Relaxed structures: P-3m1 TiTe2(0001) on R-3m RbNdS2(10-14)

12 cells of TiTe2(0001) on 4 of RbNdS2(10-14), with [5-1-40] along [3-2-1-1]; the film is strained by +2.5% and −0.4% in the plane and −0.9% along its normal. The learned potential PET-MAD placed the film on the substrate, for up to three pairs of terminations. DFT then relaxed up to 6 Å on each side of the interface, with the rest of the substrate held and the rest of the film rigid, and the same atoms of each slab alone.

The interface (24 Nd, 24 Rb, 48 S, 48 Te and 24 Ti atoms), relaxed in r2SCAN+rVV10:
168
Lattice="4.1958 9.0447 0 -12.5874 9.0447 0 0 0 43.2" pbc="T T F"
S 0.003 1.717 7.082
Rb -10.484 8.158 7.093
Rb -6.288 8.158 7.093
Rb -2.093 8.158 7.093
Rb 2.103 8.158 7.093
S -8.389 10.762 7.082
S -4.193 10.762 7.082
S 0.002 10.762 7.082
Nd -2.098 3.547 7.392
S -4.194 5.561 7.443
S 0.001 5.561 7.443
Nd -10.49 12.592 7.392
Nd -6.294 12.592 7.392
Nd -2.098 12.592 7.392
S -8.39 14.605 7.443
S -4.194 14.605 7.443
S -2.098 3.72 10.197
S -10.489 12.765 10.197
S -6.294 12.765 10.197
S -2.098 12.765 10.197
Rb 0.002 1.155 10.345
Nd -4.197 5.734 10.325
Nd -0.001 5.734 10.325
Rb -8.39 10.2 10.345
Rb -4.194 10.2 10.345
Rb 0.002 10.2 10.345
Nd -8.393 14.779 10.325
Nd -4.197 14.779 10.325
S -10.491 7.674 10.521
S -6.295 7.674 10.521
S -2.099 7.674 10.521
S 2.097 7.674 10.521
S -4.196 5.791 13.264
S 0 5.791 13.264
S -8.392 14.835 13.264
S -4.196 14.835 13.264
Rb -2.098 3.205 13.47
Nd -10.489 7.728 13.47
Nd -6.294 7.728 13.47
Nd -2.098 7.728 13.47
Nd 2.098 7.728 13.47
Rb -2.098 12.25 13.47
Rb -10.489 12.25 13.47
Rb -6.294 12.25 13.47
S 0 0.62 13.675
S -8.392 9.665 13.675
S -4.196 9.665 13.675
S 0 9.665 13.675
S -10.489 7.737 16.332
S -6.294 7.737 16.332
S -2.098 7.737 16.332
S 2.098 7.737 16.332
Nd 0 0.629 16.538
Rb -4.196 5.152 16.538
Rb 0 5.152 16.538
Nd -8.392 9.674 16.538
Nd -4.196 9.674 16.538
Nd 0 9.674 16.538
Rb -8.392 14.197 16.538
Rb -4.196 14.197 16.538
S -2.098 2.567 16.744
S -10.489 11.611 16.744
S -6.294 11.611 16.744
S -2.098 11.611 16.744
S 0.001 0.655 19.41
S -8.395 9.701 19.43
S -4.193 9.703 19.431
S -0.002 9.705 19.418
Nd -2.092 2.576 19.623
Rb -2.102 7.147 19.616
Rb 2.092 7.142 19.604
Rb -6.293 7.155 19.621
Nd -10.489 11.617 19.628
Nd -6.298 11.607 19.638
Nd -2.101 11.614 19.63
Rb -6.286 16.191 19.616
S -4.197 4.544 19.788
S 0.001 4.543 19.772
S -8.391 13.593 19.791
S -4.197 13.589 19.79
S -2.086 2.68 22.452
Nd -4.188 4.639 22.537
Nd 0.004 4.646 22.547
S -10.497 11.733 22.469
S -6.302 11.73 22.47
S -2.1 11.749 22.479
Nd -8.406 13.7 22.545
Nd -4.198 13.696 22.537
Rb 0.007 0.059 22.717
S -6.28 6.495 22.835
S -2.094 6.481 22.846
S 2.078 6.492 22.828
Rb -0.016 9.172 22.77
S -6.296 15.518 22.849
Rb -4.196 9.142 22.912
Rb -8.389 9.156 22.934
Te -3.448 3.016 26.148
Te 0.066 4.523 26.14
Te -0.271 0.771 26.21
Te -6.596 5.282 26.191
Te -3.083 6.791 26.185
Te -9.721 7.535 26.2
Te 0.436 8.269 26.205
Te -6.227 9.051 26.193
Te -2.732 10.559 26.192
Te -9.348 11.313 26.177
Te -5.866 12.829 26.189
Te -8.995 15.074 26.162
Ti -4.396 5.029 27.843
Ti -10.289 13.319 27.846
Ti -1.235 2.771 27.858
Ti -0.91 6.52 27.851
Ti -7.518 7.276 27.879
Ti 2.634 8.008 27.868
Ti -4.009 8.776 27.883
Ti -10.64 9.541 27.882
Ti -0.521 10.299 27.867
Ti -7.159 11.06 27.886
Ti -3.671 12.553 27.892
Ti -6.799 14.829 27.887
Te 0.98 2.516 29.523
Te -2.177 4.754 29.531
Te 1.323 6.256 29.523
Te -1.809 8.524 29.545
Te 1.685 10.034 29.527
Te -5.321 7.016 29.552
Te -8.444 9.292 29.56
Te -4.955 10.783 29.563
Te -1.456 12.296 29.55
Te -8.11 13.057 29.55
Te -4.614 14.555 29.568
Te -7.753 16.831 29.554
Te -0.325 0.718 32.786
Te -3.472 2.979 32.786
Te 0.025 4.487 32.786
Te -6.619 5.241 32.786
Te -3.122 6.748 32.786
Te -9.765 7.502 32.786
Te 0.374 8.255 32.786
Te -6.269 9.009 32.786
Te -2.773 10.517 32.786
Te -9.416 11.27 32.786
Te -5.919 12.778 32.786
Te -9.066 15.039 32.786
Ti -1.265 2.731 34.475
Ti -4.412 4.992 34.475
Ti -0.915 6.499 34.475
Ti -7.559 7.253 34.475
Ti 2.581 8.007 34.475
Ti -4.062 8.76 34.475
Ti -10.705 9.514 34.475
Ti -0.566 10.268 34.475
Ti -7.209 11.021 34.475
Ti -3.712 12.529 34.475
Ti -10.356 13.283 34.475
Ti -6.859 14.79 34.475
Te 0.937 2.459 36.17
Te -2.21 4.721 36.17
Te 1.286 6.228 36.17
Te -5.357 6.982 36.17
Te -1.861 8.489 36.17
Te -8.504 9.243 36.17
Te 1.636 9.997 36.17
Te -5.008 10.75 36.17
Te -1.511 12.258 36.17
Te -8.154 13.011 36.17
Te -4.658 14.519 36.17
Te -7.805 16.78 36.17

The strained slab of P-3m1 TiTe2(0001) alone (48 Te and 24 Ti atoms), relaxed in r2SCAN+rVV10:
72
Lattice="4.1958 9.0447 0 -12.5874 9.0447 0 0 0 23.04" pbc="T T F"
Te -0.28 0.757 6.544
Te -3.428 3.018 6.543
Te 0.069 4.525 6.545
Te -6.571 5.28 6.542
Te -3.077 6.787 6.543
Te -9.717 7.542 6.542
Te 0.419 8.294 6.544
Te -6.221 9.049 6.541
Te -2.727 10.556 6.542
Te -9.367 11.31 6.543
Te -5.87 12.818 6.542
Te -9.02 15.078 6.543
Ti -1.223 2.759 8.234
Ti -4.371 5.02 8.233
Ti -0.876 6.527 8.234
Ti -7.512 7.283 8.231
Ti 2.621 8.034 8.233
Ti -4.017 8.791 8.232
Ti -10.664 9.543 8.231
Ti -0.523 10.297 8.233
Ti -7.165 11.05 8.231
Ti -3.67 12.559 8.231
Ti -10.312 13.312 8.232
Ti -6.814 14.82 8.231
Te 0.982 2.498 9.902
Te -2.165 4.759 9.904
Te 1.331 6.266 9.903
Te -5.31 7.022 9.903
Te -1.815 8.528 9.905
Te -8.456 9.284 9.901
Te 1.68 10.035 9.904
Te -4.959 10.791 9.902
Te -1.464 12.297 9.904
Te -8.107 13.051 9.901
Te -4.609 14.559 9.902
Te -7.758 16.82 9.901
Te -0.318 0.721 13.087
Te -3.465 2.983 13.087
Te 0.031 4.49 13.087
Te -6.612 5.244 13.087
Te -3.115 6.751 13.087
Te -9.759 7.505 13.087
Te 0.381 8.259 13.087
Te -6.262 9.012 13.087
Te -2.766 10.52 13.087
Te -9.409 11.274 13.087
Te -5.913 12.781 13.087
Te -9.06 15.042 13.087
Ti -1.258 2.734 14.775
Ti -4.405 4.995 14.775
Ti -0.909 6.502 14.775
Ti -7.552 7.256 14.775
Ti 2.588 8.01 14.775
Ti -4.056 8.763 14.775
Ti -10.699 9.517 14.775
Ti -0.559 10.271 14.775
Ti -7.202 11.025 14.775
Ti -3.706 12.532 14.775
Ti -10.349 13.286 14.775
Ti -6.853 14.793 14.775
Te 0.943 2.463 16.471
Te -2.204 4.724 16.471
Te 1.293 6.231 16.471
Te -5.351 6.985 16.471
Te -1.854 8.492 16.471
Te -8.497 9.246 16.471
Te 1.642 10 16.471
Te -5.001 10.754 16.471
Te -1.504 12.261 16.471
Te -8.148 13.015 16.471
Te -4.651 14.522 16.471
Te -7.798 16.783 16.471
